Relaxed structures from a DFT study of interstitial H near the interface of HfO2/SiO2 on Si(001)

They can include metastable forms and reference structures, such as a clean host or a free molecule. Learned potentials proposed many of the starting structures, and made any amorphous part.

A periodic cell (H5Hf33O130Si122, charge +1), relaxed in r2SCAN:
290
Lattice="10.8885 0 0 0 10.8885 0 1.0762 -0.3654 37.9438" pbc="T T T"
O 2.842 2.757 0.144
O 8.301 8.143 0.194
Si 9.452 9.291 0.241
Si 4.025 3.878 0.267
Si 1.58 1.757 0.401
Si 1.993 7.068 0.355
Si 4.088 9.413 0.389
Si 7.504 1.822 0.545
Si 7.189 6.993 0.474
Si 9.172 3.605 0.58
Si 0.23 8.168 1.519
Si 2.813 0.075 1.591
Si 5.665 2.803 1.63
Si 8.476 0.046 1.692
Si 3.021 5.487 1.701
Si 5.617 8.22 1.714
Si 0.087 2.79 1.834
Si 8.296 5.408 1.776
Si 4.257 1.403 2.949
Si 1.547 4.185 3.045
Si 9.77 6.82 2.973
Si 1.514 9.555 2.974
Si 7.017 9.601 3.014
Si 6.912 4.128 3.136
Si 4.328 6.833 3.106
Si 9.768 1.322 3.173
Si 2.911 2.763 4.347
Si 8.384 8.194 4.337
Si 5.612 0.051 4.355
Si 8.331 2.731 4.418
Si 0.197 5.515 4.414
Si 2.894 8.214 4.362
Si 0.24 -0.027 4.468
Si 5.628 5.494 4.51
Si 9.714 4.12 5.748
Si 4.265 9.571 5.736
Si 1.587 1.401 5.76
Si 6.959 1.388 5.755
Si 4.229 4.108 5.774
Si 1.548 6.87 5.757
Si 7.037 6.869 5.775
Si 9.712 9.524 5.767
Si 2.929 0.046 7.13
Si 8.338 0.022 7.085
Si 5.612 2.754 7.109
Si 11.082 2.757 7.105
Si 2.885 5.494 7.109
Si 8.371 5.483 7.129
Si 5.637 8.218 7.111
Si 11.068 8.182 7.134
Si 9.691 1.39 8.444
Si 4.285 1.409 8.497
Si 1.537 4.141 8.473
Si 6.972 4.119 8.457
Si 4.267 6.835 8.464
Si 9.721 6.83 8.512
Si 1.542 9.557 8.464
Si 7.002 9.575 8.477
Si 11.033 0.01 9.795
Si 5.665 0.054 9.839
Si 2.928 2.81 9.82
Si 8.326 2.755 9.806
Si 5.616 5.465 9.83
Si 2.909 8.199 9.822
Si 8.341 8.201 9.847
Si 11.069 5.467 9.869
Si 1.529 1.406 11.055
Si 6.982 1.435 11.23
Si 9.66 4.104 11.184
Si 1.548 6.849 11.204
Si 6.972 6.823 11.184
Si 4.301 9.57 11.154
Si 9.681 9.565 11.226
Si 4.282 4.14 11.257
Si 2.925 0.106 12.385
Si 11.033 2.672 12.429
Si 8.334 0.068 12.603
Si 5.643 2.774 12.65
Si 2.921 5.539 12.597
Si 8.293 5.461 12.564
Si 5.598 8.148 12.56
Si 11.088 8.227 12.565
Si 1.507 4.049 13.713
Si 1.642 9.638 13.757
Si 9.767 1.348 13.945
Si 4.222 1.359 13.899
Si 9.75 6.788 13.879
Si 6.777 9.704 13.877
Si 6.988 4.137 14.05
Si 4.209 6.93 14.053
H 7.855 9.096 14.995
Si 2.59 2.537 15.086
Si 10.931 5.179 15.085
Si 0.534 0.192 15.198
Si 8.703 2.978 15.215
Si 3.244 8.788 15.228
Si 5.01 10.462 15.232
Si 5.817 5.792 15.315
O 1.534 1.411 15.633
Si 8.392 7.651 15.572
O 9.806 4.117 15.685
O 6.988 6.894 15.693
H 0.809 5.84 16.163
O 3.072 3.335 16.411
O 8.19 2.177 16.538
H 5.455 -0.012 16.59
O 11.185 10.234 16.587
O 2.483 8.663 16.697
O 5.144 5.454 16.75
O 8.959 7.979 17.037
Si 1.289 9.372 17.574
O 6.526 3.589 17.875
Si 7.881 2.713 18.044
Si 2.633 3.369 17.977
O 1.107 3.951 18.097
Si 5.353 4.668 18.149
O 10.103 5.872 18.052
Si 9.86 7.446 18.306
O 11.264 8.237 18.272
O 9.267 3.437 18.52
O 2.732 1.882 18.57
O 3.869 4.206 18.637
Si 10.551 4.444 18.709
O 1.975 10.279 18.71
O 7.427 1.513 18.996
O 5.979 5.589 19.316
Si 2.105 0.775 19.558
O 9.041 7.707 19.688
O 0.61 1.316 19.916
O 6.707 10.063 20.003
Si 7.562 0.544 20.279
O 10.772 4.7 20.27
O 9.17 0.287 20.411
Si 6.417 5.201 20.837
O 2.975 0.584 20.892
Si 10.42 1.05 21.072
O 7.862 4.536 21.08
Si 9.222 7.995 21.286
Hf 6.02 8.812 21.354
O 5.307 4.169 21.451
O 6.422 6.674 21.531
O 10.393 8.968 21.598
O 7.123 1.196 21.677
O 3.27 5.761 21.674
O 10.044 2.422 21.923
Hf 9.732 4.463 21.879
O 4.166 8.23 21.862
O 9.351 6.585 22.127
O 7.885 8.584 22.097
O 2.88 3.142 22.178
Si 3.909 4.372 22.209
O 1.569 7.705 22.158
O 11.066 0.288 22.348
Si 3.034 7.193 22.376
O 5.402 10.292 22.6
Hf 3.179 1.043 22.817
Hf 0.719 9.241 23.144
O 11.313 4.82 23.168
O 2.608 9.959 23.299
Hf 7.6 6.652 23.375
Hf 6.602 0.854 23.569
O 4.93 1.97 23.604
O 1.611 1.819 23.748
O 6.488 5.019 23.83
O 3.856 4.609 23.864
Hf 10.455 1.542 23.982
O 8.428 1.989 24.028
O 8.878 4.867 23.973
O 5.895 7.633 24.048
O 3.369 7.221 24.051
Hf 1.865 3.834 24.197
Hf 4.451 9.208 24.156
O 11.484 7.832 24.672
O 10.654 10.601 24.745
Hf 10.449 6.04 24.758
O 8.754 7.465 24.814
O 6.236 10.154 24.913
Hf 7.516 3.612 25.033
Hf 5.053 5.932 24.997
O 3.732 0.345 25.066
O 11.017 3.079 25.272
O 1.399 5.486 25.486
O 6.599 1.677 25.57
Hf 4.559 2.208 25.745
O 2.734 3.016 25.916
O 5.601 4.02 25.938
Hf 2.172 7.324 26.028
O 3.73 8.782 26.049
O 6.716 6.277 26.328
O 3.776 6.032 26.519
O 8.613 9.778 26.54
O 9.807 5.999 26.628
Hf 6.83 -0.241 26.784
Hf 8.31 7.596 26.808
Hf 10.531 10.427 26.806
O 1.464 0.782 26.857
O 8.009 3.765 26.921
O 1.292 9.125 26.88
Hf 3.027 10.483 26.922
O 9.931 1.459 27.041
Hf 0.948 2.72 27.176
O 4.701 0.893 27.366
O 6.507 8.815 27.57
Hf 6.52 4.923 27.904
O 9.983 7.952 28.035
O 1.96 6.911 28.083
O 7.277 1.137 28.212
O 10.399 3.917 28.217
O 2.25 3.795 28.332
Hf 8.886 2.499 28.392
O 4.914 3.67 28.454
Hf 3.39 5.474 28.506
O 8.032 6.181 28.559
Hf 9.964 5.857 28.767
O 5.234 6.391 28.858
O 2.777 9.73 28.877
O 10.628 10.341 28.884
Hf 0.845 8.518 28.989
Hf 5.605 1.887 29.216
O 0.929 1.871 29.353
O 7.305 3.477 29.413
Hf 5.769 8.332 29.4
O 5.415 10.489 29.667
O 3.734 1.514 29.907
O 11.08 6.942 30.124
Hf 2.358 2.974 30.213
O 9.285 1.891 30.287
O 2.913 5.117 30.39
O 7.385 8.208 30.376
Hf 3.613 10.371 30.53
Hf 10.903 0.496 30.596
O 9.538 4.678 30.744
O 4.405 8.477 30.898
O 0.924 9.37 30.894
O 5.852 2.511 31.245
Hf 7.93 3.254 31.403
O 1.945 0.869 31.61
O 1.053 3.698 31.659
Si 7.711 8.41 31.945
Si 10.576 4.516 31.962
O 3.498 3.385 32.081
O 7.068 4.936 32.076
Hf 11.163 7.875 32.142
O 9.171 7.847 32.211
O 9.88 0.098 32.284
O 2.393 7.22 32.264
O 7.46 9.958 32.316
Si 4.83 2.605 32.517
Hf 2.513 5.193 32.464
O 7.806 1.714 32.636
O 11.233 5.823 32.632
O 3.208 9.846 32.705
O 6.497 7.597 32.761
Si 8.405 0.252 32.924
O 4.26 1.123 32.894
O 4.718 5.95 32.948
Si 2.744 0.483 32.998
Hf 4.053 7.961 32.962
O 9.75 3.604 33.063
Si 6.368 5.944 33.091
O 5.438 3.326 33.848
O 11.195 8.732 33.931
O 1.918 0.787 34.317
O 2.426 5.207 34.428
O 8.254 0.073 34.549
O 7.177 5.841 34.506
Si 9.97 3.45 34.722
O 3.408 7.627 34.822
O 11.495 2.896 35.066
O 9.248 7.478 35.242
O 8.776 2.524 35.259
O 3.476 2.551 35.333
O 9.629 4.924 35.282
Si 1.943 1.971 35.434
Si 5.102 2.808 35.37
Si 2.43 6.465 35.438
Si 10.746 8.15 35.356
O 6.185 1.581 35.527
Si 8.476 6.07 35.463
Si 7.799 1.253 35.551
O 11.813 6.997 35.741
O 5.427 3.822 36.612
O 10.79 9.242 36.594
O 1.844 1.287 36.904
O 2.856 5.895 36.906
O 7.852 6.008 36.966
O 8.143 0.793 37.055
H 5.813 9.621 37.124
H 10.745 3.671 37.203
O 4.079 7.912 37.869

A periodic cell (H5Hf33O130Si122, charge +1), relaxed in r2SCAN:
290
Lattice="10.8885 0 0 0 10.8885 0 1.0762 -0.3654 37.9438" pbc="T T T"
O 2.865 2.727 0.132
O 8.328 8.11 0.189
Si 9.471 9.266 0.247
Si 4.043 3.853 0.268
Si 1.599 1.732 0.398
Si 2.014 7.045 0.357
Si 4.114 9.384 0.397
Si 7.522 1.797 0.547
Si 7.21 6.968 0.479
Si 9.194 3.577 0.585
Si 0.254 8.145 1.524
Si 2.836 0.049 1.593
Si 5.686 2.779 1.635
Si 8.495 0.019 1.696
Si 3.04 5.46 1.703
Si 5.643 8.193 1.726
Si 0.111 2.763 1.838
Si 8.319 5.381 1.779
Si 4.283 1.374 2.956
Si 9.797 6.79 2.978
Si 1.542 9.527 2.981
Si 7.046 9.57 3.028
Si 6.939 4.099 3.142
Si 1.573 4.155 3.053
Si 4.355 6.801 3.112
Si 9.795 1.292 3.178
Si 8.416 8.163 4.35
Si 5.641 0.023 4.365
Si 2.94 2.733 4.358
Si 8.361 2.702 4.425
Si 0.226 5.486 4.423
Si 2.924 8.185 4.369
Si 5.658 5.464 4.518
Si 0.269 10.832 4.476
Si 4.298 9.538 5.747
Si 1.619 1.366 5.774
Si 6.992 1.358 5.766
Si 4.263 4.076 5.785
Si 9.747 4.086 5.76
Si 1.581 6.84 5.766
Si 7.073 6.833 5.789
Si 9.747 9.493 5.779
Si 2.965 0.011 7.146
Si 8.373 -0.009 7.098
Si 0.227 2.723 7.118
Si 5.647 2.725 7.122
Si 8.407 5.445 7.149
Si 2.921 5.465 7.12
Si 0.218 8.153 7.147
Si 5.675 8.186 7.123
Si 4.326 1.376 8.512
Si 9.728 1.354 8.462
Si 1.577 4.107 8.482
Si 7.01 4.077 8.482
Si 4.308 6.801 8.477
Si 9.763 6.798 8.526
Si 1.584 9.518 8.485
Si 7.039 9.544 8.492
Si 11.074 -0.025 9.813
Si 8.356 2.701 9.837
Si 2.969 2.778 9.832
Si 5.656 5.434 9.849
Si 2.963 8.166 9.845
Si 5.706 0.025 9.86
Si 11.116 5.433 9.88
Si 8.382 8.169 9.86
Si 1.575 1.372 11.069
Si 9.698 4.069 11.184
Si 1.616 6.797 11.22
Si 7.003 6.805 11.202
Si 4.357 9.537 11.181
Si 9.725 9.528 11.245
Si 7.031 1.367 11.284
Si 4.331 4.096 11.275
Si 2.98 0.084 12.404
Si 11.073 2.645 12.431
Si 8.339 5.438 12.557
Si 2.988 5.49 12.632
Si 5.679 8.166 12.598
Si 11.138 8.17 12.555
Si 8.356 -0.032 12.666
Si 5.684 2.732 12.678
Si 1.543 4.002 13.733
Si 1.69 9.589 13.746
Si 9.792 1.318 13.931
Si 9.781 6.772 13.884
Si 4.282 1.306 13.95
Si 7.033 4.124 14.053
Si 4.297 6.913 14.06
Si 6.988 9.509 14.092
Si 2.606 2.464 15.111
Si 10.954 5.153 15.087
Si 0.551 0.144 15.158
Si 8.736 2.954 15.209
Si 3.309 8.764 15.219
Si 5.906 5.791 15.35
Si 8.23 7.838 15.283
Si 5.111 10.396 15.251
O 1.573 1.31 15.684
O 9.854 4.069 15.704
O 7.144 6.784 15.861
H 0.841 5.815 16.16
O 3.029 3.314 16.429
O 8.175 2.168 16.53
O 11.114 10.126 16.547
H 5.422 -0.08 16.65
O 5.126 5.46 16.737
O 2.51 8.66 16.692
H 9.651 9.076 16.727
O 9.089 8.267 16.89
Si 1.322 9.36 17.548
O 6.442 3.554 17.855
O 9.983 5.921 17.945
Si 7.82 2.718 18.016
Si 2.57 3.412 17.979
O 1.036 3.999 18.077
Si 5.304 4.673 18.133
Si 9.863 7.477 18.286
O 11.278 8.232 18.267
O 9.184 3.487 18.5
O 2.669 1.948 18.625
O 3.803 4.267 18.627
Si 10.465 4.494 18.649
O 1.955 10.323 18.658
O 7.396 1.517 18.98
O 5.963 5.578 19.296
Si 2.052 0.795 19.556
O 8.995 7.766 19.617
O 11.428 1.285 19.896
O 6.64 10.077 19.987
O 10.68 4.811 20.2
Si 7.499 0.555 20.267
O 9.103 0.279 20.412
Si 6.384 5.208 20.823
O 2.907 0.575 20.894
Si 10.355 1.051 21.062
O 7.824 4.543 21.086
Si 9.185 8.026 21.241
Hf 5.97 8.826 21.347
O 5.272 4.181 21.436
O 6.389 6.691 21.503
O 10.385 8.97 21.534
O 7.06 1.215 21.661
O 3.231 5.768 21.661
Hf 9.707 4.485 21.845
O 4.118 8.24 21.831
O 10.012 2.447 21.884
O 9.305 6.609 22.066
O 7.857 8.615 22.056
O 2.852 3.147 22.169
Si 3.876 4.382 22.197
O 1.528 7.704 22.153
O 10.983 0.29 22.347
Si 2.997 7.2 22.363
O 5.347 10.311 22.591
Hf 3.15 1.046 22.813
O 11.287 4.832 23.139
Hf 0.676 9.247 23.125
Hf 7.575 6.665 23.342
O 2.56 9.963 23.293
Hf 6.565 0.866 23.559
O 4.898 1.986 23.601
O 1.571 1.82 23.723
O 3.826 4.625 23.85
O 6.463 5.037 23.809
O 8.854 4.886 23.936
Hf 10.419 1.549 23.978
O 8.396 2 24.002
O 3.341 7.236 24.036
O 5.867 7.65 24.014
Hf 1.835 3.838 24.177
Hf 4.415 9.221 24.15
Hf 10.423 6.045 24.743
O 11.451 7.842 24.658
O 10.627 10.61 24.739
O 8.727 7.472 24.787
O 6.208 10.163 24.9
O 3.704 0.35 25.049
Hf 7.49 3.626 25.009
Hf 5.03 5.947 24.978
O 10.991 3.093 25.257
O 1.375 5.494 25.463
O 6.576 1.689 25.555
Hf 4.537 2.218 25.74
O 2.707 3.02 25.893
O 5.577 4.032 25.913
Hf 2.146 7.33 26.014
O 3.708 8.786 26.041
O 6.693 6.287 26.308
O 3.752 6.04 26.5
O 8.59 9.783 26.524
O 9.783 6.006 26.61
Hf 6.804 -0.238 26.773
O 1.444 0.788 26.845
Hf 8.289 7.602 26.79
Hf 10.508 10.431 26.798
O 7.988 3.772 26.897
O 1.27 9.13 26.869
Hf 3.003 10.486 26.916
O 9.912 1.466 27.024
Hf 0.928 2.727 27.164
O 4.684 0.889 27.349
O 6.49 8.817 27.557
Hf 6.501 4.928 27.885
O 9.962 7.957 28.02
O 1.937 6.914 28.068
O 7.26 1.143 28.194
O 10.379 3.926 28.2
O 2.236 3.798 28.314
Hf 8.867 2.506 28.378
O 4.901 3.663 28.425
Hf 3.368 5.48 28.49
O 8.01 6.188 28.54
Hf 9.943 5.864 28.757
O 5.216 6.39 28.84
O 2.757 9.735 28.868
O 10.609 10.345 28.873
Hf 0.823 8.522 28.98
Hf 5.592 1.89 29.206
O 0.915 1.878 29.339
O 7.291 3.486 29.397
Hf 5.759 8.33 29.392
O 5.404 10.488 29.651
O 3.722 1.516 29.89
O 11.062 6.944 30.11
Hf 2.347 2.976 30.2
O 9.27 1.894 30.268
O 2.904 5.116 30.375
O 7.373 8.204 30.37
Hf 3.604 10.371 30.52
Hf 10.891 0.5 30.586
O 9.528 4.68 30.734
O 4.395 8.477 30.884
O 0.906 9.371 30.884
O 5.842 2.515 31.231
Hf 7.92 3.256 31.394
O 1.935 0.869 31.598
O 1.045 3.699 31.646
Si 7.702 8.411 31.939
Si 10.568 4.515 31.954
O 3.492 3.386 32.068
O 7.063 4.938 32.071
Hf 11.155 7.876 32.141
O 9.164 7.851 32.202
O 9.87 0.104 32.272
O 2.387 7.219 32.253
O 7.452 9.96 32.302
Si 4.822 2.605 32.508
Hf 2.507 5.193 32.457
O 7.796 1.716 32.622
O 11.227 5.823 32.62
O 3.197 9.844 32.69
O 6.49 7.599 32.757
Si 8.396 0.255 32.915
O 4.252 1.119 32.871
O 4.714 5.95 32.941
Si 2.736 0.482 32.986
Hf 4.046 7.96 32.958
O 9.748 3.6 33.055
Si 6.364 5.945 33.091
O 5.434 3.317 33.841
O 11.19 8.725 33.929
O 1.916 0.783 34.308
O 2.426 5.203 34.417
O 8.251 0.07 34.538
O 7.176 5.84 34.503
Si 9.972 3.443 34.717
O 3.403 7.622 34.813
O 11.497 2.888 35.059
O 8.778 2.515 35.249
O 9.248 7.471 35.238
O 3.478 2.543 35.322
O 9.63 4.918 35.272
Si 1.946 1.963 35.432
Si 5.105 2.799 35.368
Si 2.431 6.456 35.436
Si 10.746 8.141 35.358
O 6.189 1.571 35.519
Si 8.477 6.063 35.464
Si 7.803 1.245 35.55
O 11.813 6.984 35.731
O 5.435 3.808 36.61
O 10.801 9.227 36.597
O 1.856 1.274 36.899
O 2.864 5.886 36.899
O 8.154 0.782 37.05
O 7.86 5.993 36.967
H 5.842 9.591 37.133
H 10.76 3.64 37.203
O 4.109 7.882 37.869

A periodic cell (H5Hf33O130Si122, charge +1), relaxed in r2SCAN:
290
Lattice="10.8885 0 0 0 10.8885 0 1.0762 -0.3654 37.9438" pbc="T T T"
O 2.864 2.722 0.137
O 8.327 8.106 0.195
Si 4.042 3.848 0.273
Si 9.47 9.262 0.251
Si 1.598 1.728 0.401
Si 2.012 7.039 0.359
Si 4.113 9.38 0.403
Si 7.521 1.793 0.55
Si 7.208 6.964 0.482
Si 9.192 3.573 0.589
Si 0.252 8.139 1.528
Si 2.833 0.044 1.597
Si 5.684 2.773 1.639
Si 8.492 0.014 1.7
Si 3.037 5.455 1.707
Si 5.642 8.188 1.73
Si 0.109 2.758 1.841
Si 8.316 5.377 1.784
Si 4.28 1.368 2.96
Si 9.795 6.785 2.983
Si 1.54 9.522 2.985
Si 7.044 9.566 3.033
Si 1.571 4.149 3.058
Si 6.937 4.094 3.147
Si 4.352 6.796 3.115
Si 9.793 1.286 3.181
Si 5.638 0.018 4.37
Si 2.938 2.728 4.363
Si 8.359 2.696 4.429
Si 0.224 5.48 4.428
Si 2.922 8.18 4.373
Si 8.413 8.157 4.355
Si 5.655 5.458 4.522
Si 0.266 10.827 4.48
Si 1.616 1.36 5.777
Si 6.99 1.353 5.771
Si 4.26 4.071 5.79
Si 9.744 4.08 5.764
Si 1.578 6.834 5.771
Si 7.069 6.827 5.794
Si 4.295 9.532 5.752
Si 9.744 9.488 5.784
Si 8.369 -0.015 7.104
Si 0.224 2.716 7.122
Si 5.646 2.72 7.127
Si 2.919 5.461 7.125
Si 5.671 8.18 7.129
Si 2.961 0.005 7.151
Si 8.403 5.438 7.154
Si 0.215 8.148 7.152
Si 9.725 1.349 8.467
Si 4.323 1.37 8.513
Si 1.573 4.102 8.485
Si 7.008 4.071 8.49
Si 4.305 6.796 8.486
Si 9.757 6.795 8.528
Si 1.582 9.511 8.492
Si 7.035 9.537 8.499
Si 11.068 -0.034 9.818
Si 8.354 2.694 9.845
Si 2.968 2.774 9.833
Si 5.699 0.019 9.863
Si 5.657 5.432 9.858
Si 11.111 5.43 9.88
Si 2.961 8.161 9.856
Si 8.376 8.162 9.868
Si 1.573 1.366 11.065
Si 9.688 4.076 11.188
Si 1.606 6.79 11.225
Si 7 6.802 11.217
Si 4.361 9.527 11.193
Si 7.026 1.356 11.288
Si 4.33 4.091 11.278
Si 9.719 9.521 11.253
Si 2.98 0.084 12.405
Si 11.08 2.655 12.418
Si 8.343 5.444 12.576
Si 2.982 5.484 12.632
Si 11.112 8.145 12.565
Si 5.692 8.173 12.621
Si 8.331 -0.059 12.675
Si 5.685 2.727 12.68
Si 1.541 3.999 13.741
Si 1.692 9.56 13.73
Si 9.756 1.344 13.894
Si 9.75 6.785 13.929
Si 4.287 1.3 13.952
Si 7.024 4.125 14.058
Si 4.291 6.906 14.054
Si 7.014 9.473 14.148
Si 0.562 0.199 15.037
Si 2.619 2.464 15.112
Si 10.954 5.161 15.089
Si 8.729 2.966 15.22
Si 3.32 8.767 15.209
Si 5.121 10.395 15.254
Si 5.893 5.791 15.351
Si 8.272 7.846 15.441
O 1.583 1.288 15.68
O 9.86 4.066 15.704
O 7.116 6.774 15.856
H 0.859 5.804 16.16
O 3.028 3.3 16.438
O 8.191 2.166 16.54
H 10.238 9.701 16.616
O 11.108 10.17 16.573
H 5.385 -0.078 16.662
O 5.101 5.451 16.731
O 2.501 8.666 16.684
O 9.052 8.225 16.896
Si 1.369 9.311 17.62
O 6.451 3.565 17.841
Si 7.83 2.732 18.022
Si 2.57 3.416 17.989
O 10.005 5.936 17.954
O 1.041 4.003 18.081
Si 5.305 4.674 18.129
Si 9.79 7.512 18.209
O 11.25 8.248 18.266
O 9.191 3.503 18.502
O 2.671 1.949 18.634
O 3.808 4.262 18.634
Si 10.471 4.518 18.652
O 1.98 10.33 18.667
O 7.396 1.537 18.99
O 5.964 5.578 19.292
Si 2.063 0.807 19.579
O 8.987 7.778 19.602
O 11.431 1.27 19.9
O 6.633 10.094 19.988
O 10.697 4.803 20.209
Si 7.499 0.566 20.271
O 9.103 0.284 20.408
Si 6.387 5.212 20.82
O 2.918 0.575 20.909
Si 10.352 1.051 21.067
O 7.827 4.546 21.083
Si 9.191 8.026 21.215
Hf 5.98 8.833 21.346
O 5.276 4.183 21.436
O 6.389 6.694 21.499
O 10.389 8.969 21.527
O 7.068 1.222 21.669
O 3.238 5.771 21.661
Hf 9.711 4.491 21.843
O 4.125 8.247 21.832
O 10.016 2.448 21.886
O 7.865 8.616 22.046
O 9.309 6.612 22.055
O 1.537 7.71 22.148
O 2.858 3.15 22.175
Si 3.882 4.385 22.2
O 10.979 0.29 22.351
Si 3.004 7.205 22.362
O 5.353 10.317 22.595
Hf 3.156 1.05 22.834
O 11.291 4.835 23.142
Hf 0.676 9.246 23.121
Hf 7.584 6.672 23.334
O 2.561 9.966 23.297
Hf 6.569 0.871 23.565
O 4.905 1.995 23.609
O 1.571 1.825 23.726
O 6.469 5.046 23.808
O 3.831 4.632 23.852
O 8.858 4.892 23.935
Hf 10.42 1.553 23.981
O 8.399 2.007 24.006
O 3.347 7.24 24.035
O 5.874 7.657 24.011
Hf 4.421 9.222 24.148
Hf 1.839 3.844 24.178
Hf 10.426 6.048 24.744
O 11.455 7.843 24.655
O 10.627 10.614 24.741
O 8.731 7.475 24.786
O 6.209 10.168 24.904
O 3.705 0.36 25.047
Hf 7.495 3.634 25.009
Hf 5.037 5.954 24.977
O 10.993 3.099 25.26
O 1.38 5.498 25.466
O 6.581 1.693 25.562
Hf 4.543 2.227 25.75
O 2.711 3.024 25.895
O 5.583 4.039 25.912
Hf 2.15 7.335 26.013
O 3.711 8.793 26.039
O 6.696 6.292 26.311
O 3.757 6.046 26.5
O 8.592 9.786 26.527
O 9.785 6.009 26.611
Hf 6.805 -0.235 26.777
O 1.446 0.792 26.845
Hf 8.292 7.606 26.789
Hf 10.51 10.434 26.798
O 7.991 3.776 26.898
O 1.272 9.134 26.868
Hf 3.005 10.49 26.915
O 9.915 1.47 27.026
Hf 0.93 2.73 27.165
O 4.688 0.887 27.351
O 6.492 8.819 27.56
Hf 6.503 4.93 27.885
O 9.965 7.96 28.022
O 1.941 6.918 28.068
O 7.263 1.144 28.198
O 10.382 3.929 28.202
O 2.239 3.801 28.315
Hf 8.869 2.51 28.379
O 4.905 3.659 28.418
Hf 3.369 5.484 28.488
O 8.013 6.191 28.542
Hf 9.944 5.868 28.758
O 5.218 6.39 28.842
O 2.759 9.739 28.867
O 10.612 10.348 28.875
Hf 0.826 8.525 28.98
Hf 5.595 1.891 29.21
O 0.918 1.881 29.34
O 7.293 3.489 29.399
Hf 5.761 8.331 29.393
O 5.406 10.49 29.654
O 3.724 1.518 29.892
O 11.065 6.947 30.111
Hf 2.35 2.979 30.201
O 9.273 1.898 30.27
O 2.908 5.119 30.374
O 7.374 8.205 30.372
Hf 3.605 10.373 30.521
Hf 10.893 0.504 30.587
O 9.53 4.683 30.737
O 4.395 8.478 30.885
O 0.91 9.374 30.885
O 5.844 2.518 31.234
Hf 7.922 3.259 31.395
O 1.937 0.872 31.599
O 1.047 3.703 31.646
Si 7.703 8.413 31.941
Si 10.569 4.518 31.956
O 3.494 3.389 32.07
O 7.065 4.94 32.074
Hf 11.157 7.88 32.142
O 9.165 7.854 32.204
O 9.873 0.105 32.273
O 2.388 7.222 32.255
O 7.453 9.963 32.303
Si 4.824 2.608 32.511
Hf 2.509 5.196 32.457
O 7.798 1.718 32.623
O 11.229 5.827 32.622
O 3.2 9.847 32.692
O 6.492 7.601 32.76
Si 8.398 0.257 32.915
O 4.253 1.122 32.875
O 4.715 5.953 32.941
Si 2.738 0.485 32.988
Hf 4.047 7.962 32.959
O 9.751 3.602 33.057
Si 6.365 5.948 33.093
O 5.434 3.32 33.845
O 11.19 8.726 33.932
O 1.917 0.785 34.309
O 2.427 5.203 34.417
O 8.253 0.071 34.538
O 7.175 5.841 34.506
Si 9.973 3.444 34.719
O 3.404 7.622 34.815
O 11.498 2.888 35.064
O 9.248 7.471 35.242
O 3.479 2.543 35.327
O 8.779 2.516 35.251
O 9.63 4.918 35.276
Si 1.947 1.962 35.435
Si 5.106 2.799 35.371
Si 2.432 6.456 35.437
Si 10.746 8.14 35.36
O 6.19 1.572 35.52
Si 8.476 6.062 35.467
Si 7.804 1.246 35.551
O 11.814 6.983 35.733
O 5.435 3.805 36.616
O 10.8 9.224 36.602
O 1.856 1.271 36.901
O 2.863 5.883 36.9
O 7.859 5.991 36.97
O 8.154 0.781 37.051
H 5.841 9.586 37.138
H 10.76 3.635 37.208
O 4.108 7.877 37.875
